Relaxed point defects in Si2ClH (P3m1)

Each is one defect in a periodic cell, named by the atoms that it adds and removes. Nearby atoms may have rearranged, and its site needn't be the most stable one. Unless it was free, the lattice is the bulk crystal's, which may come from another functional.

One Si vacancy (Cl12H12Si23, charge -2), loosely relaxed in r2SCAN+rVV10:
47
Lattice="7.7428 0 -6.3451 -3.8714 6.7054 -6.3451 3.8714 6.7054 6.3451" pbc="T T T"
H 3.949 4.487 -8.116
H 1.996 7.852 -8.112
H 6.607 8.286 -7.209
Si 3.97 4.513 -6.619
Si 7.566 4.5 -6.599
Si 2.024 7.876 -6.616
Si -1.964 5.57 -6.056
Si 5.735 12.245 -6.051
Si 7.732 2.237 -6.008
Si 3.85 2.257 -5.981
Si 1.935 5.58 -6.023
Si 0.009 8.909 -5.992
Si 5.757 5.89 -5.895
Si 4.11 8.752 -5.919
Cl 7.425 8.769 -4.407
Cl -2.002 5.511 -3.972
Cl 5.861 12.277 -3.962
Cl 3.875 2.204 -3.892
Cl 7.749 2.188 -3.917
Cl 1.83 5.497 -3.932
Cl -0.037 8.927 -3.898
Cl 5.703 5.529 -3.77
Cl 3.791 8.913 -3.792
H 2.135 7.627 -1.993
H -0.008 11.447 -1.992
H 5.863 7.855 -1.857
H 3.854 11.2 -1.901
H 1.933 1.129 -1.838
H 7.729 4.284 -1.787
H 3.823 4.418 -1.837
H -0.181 4.52 -1.751
H 9.63 7.857 -1.846
Si 1.966 7.761 -0.522
Si -0.021 11.23 -0.519
Si 5.815 7.826 -0.366
Si 9.651 7.817 -0.352
Si 3.864 11.179 -0.411
Si 1.928 1.117 -0.345
Si 7.69 4.301 -0.293
Si 3.842 4.451 -0.347
Si -0.024 8.923 -0.116
Si 1.854 5.547 0.319
Si 5.812 5.577 0.291
Si 3.842 8.923 0.255
Cl 3.757 8.93 2.346
Cl 1.911 5.646 2.407
Cl 5.802 5.612 2.389

One Si vacancy (Cl12H12Si23, charge +1, atomic moments summing to 0.3 μB), loosely relaxed in r2SCAN+rVV10:
47
Lattice="7.7428 0 -6.3451 -3.8714 6.7054 -6.3451 3.8714 6.7054 6.3451" pbc="T T T"
H 3.854 4.494 -8.161
H 1.946 7.845 -8.128
H 5.791 7.879 -8.124
Si 3.85 4.495 -6.671
Si 1.942 7.833 -6.637
Si 5.79 7.873 -6.632
Cl 7.559 2.168 -6.23
Si 3.852 2.271 -5.933
Si -1.921 5.536 -5.929
Si 1.93 5.601 -5.897
Si 5.76 5.625 -5.927
Si 7.747 8.934 -5.898
Si 0.009 8.957 -5.918
Si 3.865 8.971 -5.883
Si 5.83 12.265 -5.922
Cl 3.961 2.241 -3.871
Cl 5.859 5.579 -3.866
Cl -1.939 5.65 -3.865
Cl -0.07 8.93 -3.856
Cl 5.839 12.37 -3.861
Cl 1.974 5.607 -3.827
Cl 3.87 8.967 -3.816
Cl 7.755 8.968 -3.827
H 1.978 1.081 -1.899
H -0.028 4.507 -1.897
H 9.599 7.77 -1.897
H 7.761 4.448 -1.81
H 3.877 4.462 -1.822
H 1.929 7.812 -1.784
H 5.806 7.828 -1.806
H 0.002 11.154 -1.811
H 3.91 11.157 -1.78
Si 2.149 0.967 -0.429
Si -0.035 4.709 -0.426
Si 9.539 7.748 -0.415
Si 3.885 4.47 -0.333
Si 7.743 4.468 -0.32
Si 1.933 7.815 -0.292
Si 5.805 7.813 -0.315
Si 3.904 11.139 -0.289
Si 0.013 11.153 -0.321
Si 1.955 5.57 0.417
Si 5.814 5.584 0.419
Si 3.89 8.916 0.444
Cl 1.893 5.512 2.479
Cl 5.807 5.573 2.49
Cl 3.891 8.926 2.518

One Si vacancy (Cl12H12Si23, charge -1, atomic moments summing to 0.5 μB), relaxed in r2SCAN+rVV10:
47
Lattice="7.7428 0 -6.3451 -3.8714 6.7054 -6.3451 3.8714 6.7054 6.3451" pbc="T T T"
H 3.889 4.478 -8.14
H 1.95 7.801 -8.136
H 6.69 8.335 -7.254
Si 3.882 4.492 -6.644
Si 7.549 4.596 -6.599
Si 1.961 7.811 -6.642
Si 3.895 10.949 -6.65
Si 3.863 2.242 -5.956
Si 7.699 2.292 -5.991
Si 1.876 5.546 -6.004
Si -1.957 5.609 -6.041
Si 0 8.927 -5.963
Si 5.773 12.241 -6.037
Si 5.628 5.886 -5.885
Si 4.049 8.644 -5.925
Cl 7.422 8.764 -4.446
Cl -1.995 5.529 -3.965
Cl 5.879 12.253 -3.956
Cl 3.879 2.213 -3.875
Cl 7.729 2.227 -3.907
Cl 1.801 5.481 -3.921
Cl -0.026 8.927 -3.877
Cl 5.623 5.59 -3.795
Cl 3.822 8.823 -3.836
H 2.184 7.618 -1.995
H 0.012 11.491 -2.005
H 5.896 7.839 -1.854
H 3.851 11.177 -1.909
H 1.931 1.172 -1.838
H 7.784 4.243 -1.798
H 3.816 4.411 -1.826
H 9.625 7.862 -1.842
H -0.205 4.603 -1.749
Si 2.013 7.769 -0.526
Si 0.011 11.266 -0.534
Si 5.848 7.788 -0.364
Si 3.837 11.158 -0.419
Si 1.911 1.165 -0.346
Si 3.842 4.457 -0.336
Si 9.657 7.816 -0.349
Si 0.048 8.966 -0.136
Si 5.845 5.521 0.308
Si 1.867 5.58 0.345
Si 3.881 8.908 0.283
Cl 5.839 5.585 2.397
Cl 1.904 5.675 2.425
Cl 3.783 8.924 2.364

One Cl vacancy (Cl11H12Si24, charge -1), relaxed in r2SCAN+rVV10:
47
Lattice="7.7428 0 -6.3451 -3.8714 6.7054 -6.3451 3.8714 6.7054 6.3451" pbc="T T T"
H 3.856 4.455 -8.22
H 1.965 7.825 -8.232
H 5.787 7.849 -8.234
Si 3.88 4.461 -6.728
Si 1.917 7.833 -6.74
Si 5.806 7.802 -6.742
Si 5.993 1.229 -6.614
Si 3.927 2.212 -6.012
Si 5.855 5.542 -6.044
Si 1.928 5.585 -6.028
Si -1.95 5.656 -6.023
Si -0.067 8.919 -6.043
Si 3.868 8.938 -6.016
Si 7.737 8.937 -6.028
Si 5.817 12.354 -6.032
Si 7.738 2.232 -5.348
Cl 5.797 5.603 -3.957
Cl 0.027 8.957 -3.956
Cl 3.845 2.248 -3.928
Cl -1.928 5.576 -3.938
Cl 1.922 5.592 -3.946
Cl 3.875 8.939 -3.934
Cl 7.757 8.932 -3.947
Cl 5.807 12.27 -3.944
H 7.749 4.446 -1.885
H 3.875 4.485 -1.88
H 1.921 7.809 -1.888
H 5.831 7.828 -1.882
H 0.008 11.175 -1.874
H 3.86 11.194 -1.885
H 1.736 1.229 -1.779
H 0.015 4.236 -1.78
H 9.855 7.944 -1.767
Si 3.864 4.471 -0.388
Si 7.767 4.481 -0.393
Si 1.927 7.794 -0.397
Si 5.835 7.837 -0.391
Si 0.006 11.189 -0.382
Si 3.847 11.194 -0.394
Si 1.744 1.228 -0.282
Si 0.002 4.248 -0.282
Si 1.881 5.541 0.318
Si 5.809 5.589 0.315
Si 3.865 8.938 0.305
Cl 1.958 5.608 2.402
Cl 5.815 5.598 2.396
Cl 3.867 8.945 2.379

One interstitial Si atom (Cl12H12Si25, charge -2), relaxed in r2SCAN+rVV10:
49
Lattice="7.7428 0 -6.3451 -3.8714 6.7054 -6.3451 3.8714 6.7054 6.3451" pbc="T T T"
H 3.794 4.436 -8.242
H 6.007 7.692 -8.188
H 1.605 7.835 -8.061
Si 3.793 4.463 -6.752
Si 5.78 7.754 -6.722
Si 1.678 7.871 -6.566
Si -2.036 5.629 -6.288
Si 5.81 5.483 -6.121
Si 3.782 8.89 -6.113
Si 3.856 2.225 -6.012
Si 1.857 5.585 -6.012
Si 5.771 12.318 -6.004
Si 7.699 8.87 -5.942
Si -0.364 8.897 -5.683
Cl -2.061 5.89 -4.209
Cl 5.995 5.37 -4.043
Cl 4.019 8.908 -4.022
Cl 3.99 2.304 -3.94
Cl 2.016 5.466 -3.935
Cl 7.663 9.017 -3.857
Cl 5.835 12.433 -3.921
Cl 0.47 8.749 -3.66
Cl 8.003 2.437 -3.164
H 2.469 0.762 -2.293
H -0.33 5.149 -2.254
H 9.293 7.705 -1.917
H -0.238 10.993 -1.888
H 3.94 11.05 -1.891
H 3.77 4.375 -1.762
H 7.648 4.729 -1.798
H 5.733 7.739 -1.755
H 1.88 7.569 -1.632
Si 2.039 1.076 -0.902
Si -0.033 4.614 -0.887
Si 9.658 7.84 -0.483
Si 0.079 2.301 -0.433
Si -0.096 11.088 -0.411
Si 3.809 11.116 -0.407
Si 3.715 4.37 -0.268
Si 7.671 4.498 -0.332
Si 5.743 7.766 -0.261
Si 1.856 7.582 -0.137
Si 5.678 5.497 0.414
Si 3.762 8.882 0.396
Si 1.725 5.286 0.641
Si 1.312 3.002 1.442
Cl 5.759 5.438 2.492
Cl 3.889 9.099 2.468
Cl 2.22 5.973 2.695

One interstitial Si atom (Cl12H12Si25, charge +1, atomic moments summing to 0.6 μB), loosely relaxed in r2SCAN+rVV10:
49
Lattice="7.7428 0 -6.3451 -3.8714 6.7054 -6.3451 3.8714 6.7054 6.3451" pbc="T T T"
Si 4.52 8.185 -10.537
Cl 2.456 6.066 -10.21
H 3.886 4.564 -8.119
H 5.801 7.671 -8.132
H 1.763 7.745 -7.985
Si 3.877 4.488 -6.629
Si 5.798 7.778 -6.638
Si 1.892 7.799 -6.496
Si -0.151 8.927 -6.182
Si 3.904 2.228 -5.987
Si 7.729 8.941 -5.978
Si 1.917 5.542 -5.857
Si 5.81 5.559 -5.857
Si 3.869 8.94 -5.909
Si 5.91 12.365 -5.887
Cl -1.769 5.626 -4.346
Cl -0.923 8.97 -4.126
Cl 4.11 2.235 -3.92
Cl 7.72 9.063 -3.911
Cl 1.877 5.441 -3.791
Cl 5.817 5.634 -3.794
Cl 3.921 8.878 -3.827
Cl 7.54 2.812 -2.895
H 2.176 1.13 -2.367
H 9.476 7.654 -1.998
H 4.304 11.049 -1.981
H 4.006 4.567 -1.85
H 1.88 7.899 -1.897
H -0.353 11.063 -1.938
H -0.136 4.613 -1.848
H 5.823 7.631 -1.696
H 7.839 4.878 -1.487
Si 1.973 1.072 -0.904
Si 9.637 7.782 -0.525
Si -0.056 11.133 -0.481
Si 3.994 11.119 -0.527
Si -0.017 4.476 -0.364
Si 3.898 4.507 -0.366
Si 1.918 7.841 -0.407
Si 5.813 7.778 -0.21
Si 0.061 2.13 -0.06
Si 1.982 12.245 -0.112
Si 7.783 4.551 -0.032
Si 1.923 5.604 0.306
Si 3.851 8.937 0.35
Si 5.772 5.563 0.591
Cl 1.893 5.683 2.38
Cl 3.755 9.045 2.419
Cl 5.561 5.387 2.648

One interstitial Si atom (Cl12H12Si25, charge -1, atomic moments summing to 0.4 μB), loosely relaxed in r2SCAN+rVV10:
49
Lattice="7.7428 0 -6.3451 -3.8714 6.7054 -6.3451 3.8714 6.7054 6.3451" pbc="T T T"
H 3.848 4.456 -8.257
H 5.973 7.673 -8.162
H 1.695 7.8 -8.139
Si 3.813 4.46 -6.768
Si 5.779 7.764 -6.693
Si 1.737 7.839 -6.648
Si -2.018 5.602 -6.237
Si 5.79 5.504 -6.065
Si 3.781 8.888 -6.075
Si 3.842 2.226 -6.022
Si 1.877 5.576 -6.024
Si 5.773 12.296 -5.969
Si 7.704 8.884 -5.942
Si -0.271 8.905 -5.802
Cl -2.043 5.858 -4.166
Cl 3.995 2.296 -3.953
Cl 5.978 5.358 -4.001
Cl 2.027 5.484 -3.95
Cl 3.936 8.881 -3.986
Cl 7.676 9.018 -3.865
Cl 5.853 12.416 -3.896
Cl 0.319 8.706 -3.769
Cl 8.017 2.436 -3.141
H 2.542 0.917 -2.199
H -0.109 5.162 -2.16
H 9.241 7.601 -1.94
H -0.229 11.028 -1.889
H 3.923 11.057 -1.892
H 3.892 4.429 -1.756
H 5.73 7.698 -1.758
H 7.605 4.719 -1.746
H 1.868 7.7 -1.734
Si 1.994 1.067 -0.824
Si -0.064 4.567 -0.789
Si 9.596 7.784 -0.507
Si -0.001 2.247 -0.428
Si -0.091 11.102 -0.408
Si 3.825 11.116 -0.405
Si 3.795 4.406 -0.264
Si 7.67 4.49 -0.28
Si 5.742 7.771 -0.266
Si 1.862 7.65 -0.241
Si 3.767 8.887 0.386
Si 1.781 5.349 0.508
Si 5.714 5.534 0.489
Si 1.252 2.952 1.427
Cl 3.838 9.044 2.464
Cl 5.714 5.504 2.566
Cl 1.972 5.91 2.561

One interstitial Si atom (Cl12H12Si25, charge -3, atomic moments summing to 0.3 μB), relaxed in r2SCAN+rVV10:
49
Lattice="7.7428 0 -6.3451 -3.8714 6.7054 -6.3451 3.8714 6.7054 6.3451" pbc="T T T"
H 3.798 4.397 -8.251
H 5.986 7.693 -8.194
H 1.549 7.872 -8.03
Si 3.797 4.451 -6.762
Si 5.777 7.75 -6.725
Si 1.665 7.876 -6.537
Si -2.029 5.655 -6.339
Si 5.817 5.484 -6.157
Si 3.776 8.893 -6.145
Si 3.837 2.209 -5.999
Si 1.864 5.584 -6.043
Si 7.71 8.869 -5.981
Si 5.747 12.311 -6.004
Si -0.39 8.886 -5.631
Cl -2.047 5.912 -4.248
Cl 6.006 5.371 -4.07
Cl 2.043 5.468 -3.959
Cl 4.028 8.943 -4.044
Cl 3.989 2.324 -3.926
Cl 7.681 9.006 -3.884
Cl 5.823 12.434 -3.913
Cl 0.503 8.805 -3.575
Cl 8.011 2.448 -3.173
H 2.416 0.845 -2.316
H -0.313 5.084 -2.274
H 9.217 7.673 -1.9
H -0.267 11.005 -1.877
H 3.949 11.037 -1.886
H 7.651 4.753 -1.803
H 3.804 4.372 -1.711
H 5.762 7.725 -1.741
H 1.891 7.51 -1.623
Si 2.033 1.141 -0.909
Si -0.016 4.591 -0.889
Si 9.615 7.82 -0.475
Si 0.063 2.296 -0.449
Si -0.094 11.102 -0.406
Si 3.803 11.115 -0.403
Si 7.664 4.512 -0.339
Si 3.694 4.344 -0.219
Si 5.747 7.756 -0.246
Si 1.858 7.563 -0.13
Si 5.687 5.495 0.433
Si 3.755 8.879 0.374
Si 1.706 5.264 0.665
Si 1.304 2.992 1.397
Cl 5.838 5.452 2.514
Cl 3.899 9.097 2.453
Cl 2.303 5.953 2.733

One interstitial H atom (Cl12H13Si24, charge +1), loosely relaxed in r2SCAN+rVV10:
49
Lattice="7.7428 0 -6.3451 -3.8714 6.7054 -6.3451 3.8714 6.7054 6.3451" pbc="T T T"
H 1.795 7.725 -8.283
H 3.714 4.439 -8.235
H 6.411 8.158 -8.03
Si 5.651 7.73 -6.825
Si 1.834 7.771 -6.795
Si 3.773 4.414 -6.748
Si 5.752 5.48 -6.117
Si 3.749 8.946 -6.138
Si 3.827 2.196 -5.991
Si 1.889 5.573 -5.965
Si -0.043 8.925 -6.008
Si 7.697 2.199 -5.913
Si -1.958 5.585 -5.92
Si 5.726 12.266 -5.938
Si 8.002 9.076 -5.716
H 6.575 8.234 -5.632
Cl 5.797 5.68 -4.055
Cl 3.921 8.888 -4.073
Cl 3.827 2.247 -3.922
Cl 1.918 5.617 -3.899
Cl 0.037 8.951 -3.938
Cl 5.729 12.212 -3.874
Cl 7.722 2.256 -3.84
Cl -1.947 5.642 -3.844
Cl 8.087 9.099 -3.684
H 0.058 4.332 -1.887
H 3.817 4.479 -1.882
H 7.705 4.592 -1.915
H 5.768 7.777 -1.875
H 1.847 1.085 -1.823
H 9.723 7.75 -1.804
H 1.785 7.898 -1.814
H 0.002 11.023 -1.775
H 3.791 11.166 -1.824
Si -0.008 4.4 -0.4
Si 3.83 4.45 -0.391
Si 7.686 4.495 -0.429
Si 5.776 7.784 -0.383
Si 1.884 1.101 -0.332
Si 1.931 7.767 -0.337
Si 9.654 7.789 -0.316
Si -0.05 11.196 -0.295
Si 3.826 11.154 -0.333
Si 1.892 5.532 0.375
Si 5.748 5.558 0.366
Si 3.863 8.916 0.373
Cl 5.779 5.55 2.433
Cl 1.901 5.564 2.443
Cl 3.925 8.889 2.441

One interstitial H atom (Cl12H13Si24, charge -1), loosely relaxed in r2SCAN+rVV10:
49
Lattice="7.7428 0 -6.3451 -3.8714 6.7054 -6.3451 3.8714 6.7054 6.3451" pbc="T T T"
H 3.948 4.427 -8.12
H 5.731 7.762 -8.141
H 1.906 7.911 -8.132
Si 5.787 7.806 -6.652
Si 3.895 4.45 -6.631
Si 1.925 7.846 -6.642
Si 1.929 5.58 -5.998
Si 7.745 8.932 -6.004
Si 3.859 2.218 -5.883
Si -1.928 5.581 -5.873
Si 5.81 5.583 -5.861
Si 3.867 8.939 -5.918
Si 5.797 12.299 -5.865
Si -0.012 8.925 -5.85
Cl 7.757 2.242 -4.24
Cl 1.895 5.565 -3.92
Cl 7.79 8.911 -3.924
Cl 3.783 2.252 -3.817
Cl -1.89 5.501 -3.808
Cl 5.754 5.603 -3.786
Cl 0.04 8.981 -3.777
Cl 3.879 8.951 -3.833
Cl 5.811 12.245 -3.791
H -0.007 2.231 -1.889
H 1.782 7.621 -1.9
H 6.044 7.801 -1.915
H 3.791 11.397 -1.896
H 3.76 4.399 -1.776
H 7.846 4.419 -1.808
H 9.141 7.514 -1.756
H 0.005 11.273 -1.77
H 2.474 0.799 -1.749
H 0.018 5.093 -1.744
Si -0.002 2.23 -0.365
Si 1.911 7.775 -0.425
Si 5.855 7.82 -0.44
Si 9.596 7.777 -0.354
Si 3.85 11.212 -0.421
Si 2.015 1.063 -0.349
Si 3.837 4.442 -0.288
Si 7.766 4.455 -0.319
Si 0.004 4.562 -0.345
Si -0.002 11.201 -0.281
Si 3.874 8.931 0.116
Si 5.8 5.586 0.317
Si 1.93 5.595 0.475
Cl 3.879 8.934 2.188
Cl 5.823 5.634 2.397
Cl 2.01 5.668 2.54

One interstitial H atom (Cl12H13Si24, charge -3), loosely relaxed in r2SCAN+rVV10:
49
Lattice="7.7428 0 -6.3451 -3.8714 6.7054 -6.3451 3.8714 6.7054 6.3451" pbc="T T T"
H 4.007 6.246 -11.243
H 3.716 4.257 -8.378
H 5.609 8.26 -8.306
H 1.948 7.988 -8.186
Si 3.855 4.442 -6.91
Si 5.812 7.926 -6.875
Si 1.944 7.833 -6.702
Si 5.858 5.6 -6.47
Si -1.936 7.678 -6.511
Si -0.219 4.606 -6.333
Si 7.774 9.036 -6.238
Si 3.91 2.258 -6.085
Si 1.896 5.544 -6.132
Si 7.768 2.247 -6.012
Si 3.879 8.946 -5.958
Si 0.004 8.904 -5.931
Si 5.928 12.261 -5.87
Si -2.379 5.618 -5.4
Cl 5.942 5.624 -4.331
Cl 7.839 9.005 -4.12
Cl 3.929 2.277 -3.982
Cl 2.257 5.614 -4.035
Cl 7.737 2.407 -3.927
Cl 3.924 8.918 -3.873
Cl 0.142 9.05 -3.854
Cl 5.575 12.164 -3.793
Cl -1.496 5.844 -3.265
H 0.428 4.225 -1.985
H 5.813 7.721 -1.855
H 2.104 7.779 -1.922
H -0.859 11.069 -1.892
H 3.951 4.438 -1.834
H 7.707 4.477 -1.762
H 9.75 7.669 -1.79
H 2.067 0.915 -1.653
H 3.401 11.38 -1.468
Si -0.037 11.235 -0.628
Si 0.111 4.432 -0.549
Si 1.983 7.846 -0.44
Si 5.812 7.821 -0.366
Si 3.894 4.441 -0.342
Si 7.79 4.501 -0.269
Si 9.714 7.77 -0.299
Si 1.96 5.62 0.269
Si 3.889 8.996 0.346
Si 5.811 5.567 0.398
Cl 1.907 5.637 2.349
Cl 3.959 8.76 2.442
Cl 5.756 5.573 2.481

One interstitial Cl atom (Cl13H12Si24, charge +1), loosely relaxed in r2SCAN+rVV10:
49
Lattice="7.7428 0 -6.3451 -3.8714 6.7054 -6.3451 3.8714 6.7054 6.3451" pbc="T T T"
Cl 3.786 5.642 -8.438
H 1.778 7.787 -8.041
H 5.954 7.804 -8.041
H 3.831 3.388 -7.019
Si 1.884 7.869 -6.556
Si 5.856 7.874 -6.556
Si 3.858 4.962 -6.521
Si 5.757 12.302 -6.281
Si -1.889 5.617 -6.223
Si 7.76 2.218 -6.087
Si -0.05 8.976 -5.866
Si 3.865 8.954 -5.918
Si 7.761 9.019 -5.821
Si 1.805 5.67 -5.698
Si 5.931 5.666 -5.734
Cl 3.989 2.738 -4.278
Cl 5.42 12.606 -4.256
Cl -1.66 5.64 -4.166
Cl 7.698 2.08 -4.025
Cl -0.155 8.989 -3.809
Cl 3.859 9.035 -3.848
Cl 7.754 9.176 -3.756
Cl 5.958 5.679 -3.682
Cl 1.824 5.699 -3.648
H 9.747 7.999 -2.138
H 2.096 1.331 -1.966
H 7.561 4.208 -1.98
H 5.74 7.797 -1.916
H -0.01 10.991 -1.893
H 4.326 11.177 -1.867
H 3.796 4.358 -1.844
H -0.179 4.628 -1.799
H 1.867 7.954 -1.738
Si 9.773 7.82 -0.665
Si 1.99 1.175 -0.488
Si 7.701 4.404 -0.512
Si 3.839 4.457 -0.358
Si 5.725 7.768 -0.429
Si 0.015 11.168 -0.413
Si 3.958 11.18 -0.424
Si -0.015 4.495 -0.324
Si 1.92 7.874 -0.25
Si 7.772 8.704 0.156
Si 5.799 5.539 0.308
Si 1.931 5.608 0.385
Si 3.887 8.974 0.391
Cl 5.781 5.571 2.379
Cl 1.937 5.574 2.46
Cl 4.044 9.013 2.451

Si in place of one H atom (Cl12H11Si25, charge +3), loosely relaxed in r2SCAN+rVV10:
48
Lattice="7.7428 0 -6.3451 -3.8714 6.7054 -6.3451 3.8714 6.7054 6.3451" pbc="T T T"
Si 5.777 7.804 -9.282
H 3.688 4.339 -8.207
H 1.74 7.724 -8.172
Si 5.787 7.811 -6.907
Si 3.816 4.418 -6.723
Si 1.927 7.754 -6.689
Si 7.718 2.208 -6.199
Si -1.938 5.571 -6.213
Si 7.766 8.925 -6.167
Si 5.767 5.544 -6.128
Si -0.027 8.935 -6.142
Si 3.84 8.965 -6.116
Si 1.938 5.556 -5.889
Si 5.772 12.271 -5.898
Si 3.852 2.245 -5.848
Cl 5.804 5.731 -4.079
Cl 3.995 8.872 -4.066
Cl 7.621 8.898 -4.112
Cl 7.963 2.098 -3.805
Cl 4.023 2.337 -3.792
Cl 1.922 5.587 -3.828
Cl -1.952 5.846 -3.813
Cl -0.249 8.786 -3.783
Cl 5.836 12.276 -3.837
H 1.964 1.146 -2.008
H 7.689 4.665 -1.852
H 2.139 7.689 -1.867
H -0.03 11.401 -1.875
H 0.163 4.376 -1.85
H 9.648 7.815 -1.792
H 3.871 11.139 -1.794
H 3.882 4.452 -1.747
H 5.799 7.811 -1.682
Si 1.932 1.112 -0.519
Si 0.037 4.498 -0.365
Si 7.712 4.519 -0.368
Si 1.987 7.787 -0.387
Si -0.07 11.194 -0.395
Si 3.87 4.529 -0.254
Si 9.596 7.783 -0.297
Si 3.922 11.116 -0.299
Si 5.797 7.813 -0.187
Si 1.919 5.599 0.466
Si 5.813 5.574 0.514
Si 3.837 8.911 0.492
Cl 1.886 5.577 2.527
Cl 5.842 5.451 2.576
Cl 3.689 9 2.55

Si in place of one Cl atom (Cl11H12Si25, charge +1), loosely relaxed in r2SCAN+rVV10:
48
Lattice="7.7428 0 -6.3451 -3.8714 6.7054 -6.3451 3.8714 6.7054 6.3451" pbc="T T T"
H 3.685 4.583 -8.426
H 5.687 7.988 -8.134
H 1.912 7.892 -8.02
Si 3.817 4.5 -6.948
Si 5.768 7.878 -6.644
Si 1.9 7.832 -6.526
Si 5.842 5.54 -6.37
Si 7.568 2.322 -6.081
Si 5.84 12.345 -6.025
Si -1.955 5.615 -5.877
Si 1.97 5.562 -5.935
Si 7.736 8.93 -5.917
Si -0.04 8.946 -5.784
Si 3.844 8.939 -5.795
Cl 4.376 2.264 -4.235
Cl 6.047 5.11 -4.222
Cl 5.963 12.65 -3.965
Si 6.689 2.818 -3.855
Cl 2.251 5.43 -3.885
Cl -1.936 5.594 -3.799
Cl 7.708 8.889 -3.84
Cl 3.918 8.921 -3.728
Cl 0.009 8.956 -3.716
H 0.16 4.439 -2.196
H 9.784 7.604 -2.186
H 4.086 4.327 -1.762
H 5.701 7.678 -1.836
H 1.92 7.873 -1.798
H 0.08 11.143 -1.796
H 3.875 11.236 -1.761
H 1.944 1.208 -1.656
H 7.7 4.406 -1.69
Si 0.057 4.449 -0.718
Si 9.723 7.765 -0.712
Si 3.929 4.437 -0.279
Si 1.93 7.819 -0.308
Si 5.766 7.784 -0.348
Si 0.026 11.167 -0.307
Si 3.864 11.207 -0.269
Si 1.868 1.179 -0.162
Si 7.751 4.469 -0.195
Si 7.794 8.921 -0.043
Si 1.917 5.532 0.242
Si 3.864 8.949 0.406
Si 5.815 5.595 0.506
Cl 1.749 5.285 2.31
Cl 3.95 8.906 2.475
Cl 5.819 5.682 2.572

Si in place of one Cl atom (Cl11H12Si25, charge -1), loosely relaxed in r2SCAN+rVV10:
48
Lattice="7.7428 0 -6.3451 -3.8714 6.7054 -6.3451 3.8714 6.7054 6.3451" pbc="T T T"
Si 4.596 9.363 -9.267
H 6.309 7.385 -8.432
H 1.215 7.382 -8.334
H 3.805 4.377 -8.159
Si 1.759 7.718 -6.985
Si 5.872 7.734 -7.039
Si 3.793 8.879 -7.044
Si 3.845 4.452 -6.669
Si 5.903 1.193 -6.346
Si 7.705 8.919 -6.173
Si -1.981 5.584 -5.961
Si 1.893 5.593 -5.997
Si 5.795 5.586 -6.009
Si 0.015 8.922 -5.96
Si 5.779 12.27 -6.032
Si 3.845 2.236 -5.879
Si 7.746 2.242 -5.212
Cl 3.792 8.821 -4.696
Cl 7.657 8.869 -4.094
Cl 5.74 12.02 -3.967
Cl -2.022 5.388 -3.883
Cl 1.837 5.624 -3.923
Cl 5.69 5.7 -3.929
Cl 0.307 8.963 -3.908
Cl 3.682 2.32 -3.805
H 7.752 5.08 -2.069
H 2.057 7.78 -1.937
H 5.857 7.957 -1.864
H 3.814 11.178 -1.867
H 0.043 11.29 -1.938
H 3.792 4.434 -1.837
H 1.56 1.348 -1.502
H 0.077 4.015 -1.519
H 10.008 8.132 -1.463
Si 7.761 4.548 -0.662
Si 1.94 7.808 -0.452
Si -0.011 11.197 -0.453
Si 5.814 7.845 -0.377
Si 3.837 11.176 -0.376
Si 3.859 4.457 -0.348
Si 0.014 4.316 -0.055
Si 1.804 1.209 -0.032
Si 5.833 5.573 0.26
Si 3.848 8.938 0.335
Si 1.938 5.605 0.39
Cl 5.929 5.596 2.339
Cl 2.102 5.867 2.447
Cl 3.851 8.971 2.41

Si in place of one Cl atom (Cl11H12Si25, charge -3), loosely relaxed in r2SCAN+rVV10:
48
Lattice="7.7428 0 -6.3451 -3.8714 6.7054 -6.3451 3.8714 6.7054 6.3451" pbc="T T T"
H 1.277 7.394 -8.253
H 6.46 7.416 -8.242
H 3.967 4.527 -8.105
Si 3.878 8.957 -7.109
Si 1.866 7.761 -6.922
Si 5.899 7.768 -6.901
Si 3.921 4.488 -6.613
Si 5.943 1.143 -6.477
Si 5.688 12.241 -6.104
Si 3.912 2.226 -5.957
Si -1.954 5.593 -6.042
Si 1.939 5.614 -5.979
Si 0.045 8.922 -5.973
Si 7.733 8.937 -6.024
Si 5.829 5.652 -5.849
Si 7.787 2.181 -5.326
Cl 3.746 8.863 -4.591
Cl 5.807 12.104 -3.983
Cl 3.787 2.303 -3.865
Cl -1.948 5.51 -3.945
Cl 1.879 5.602 -3.893
Cl 0.129 8.922 -3.888
Cl 7.75 8.952 -3.935
Cl 5.592 5.951 -3.813
H 6.53 3.46 -3.181
Si 7.961 2.997 -3.041
H 0.049 11.122 -1.896
H 3.921 11.134 -1.859
H 3.878 4.488 -1.75
H 2.017 7.857 -1.836
H 5.768 7.926 -1.793
H 1.691 1.308 -1.647
H 9.937 8.039 -1.613
H -0.006 4.322 -1.457
Si 7.776 4.652 -0.942
Si -0.032 11.184 -0.41
Si 3.893 11.166 -0.37
Si 3.98 4.49 -0.26
Si 1.961 7.818 -0.346
Si 5.846 7.792 -0.309
Si 1.853 1.207 -0.164
Si 0.035 4.354 0.048
Si 6.027 5.525 0.361
Si 3.906 8.938 0.386
Si 2.01 5.599 0.466
Cl 5.878 5.68 2.508
Cl 2.224 5.988 2.5
Cl 3.894 9.082 2.468
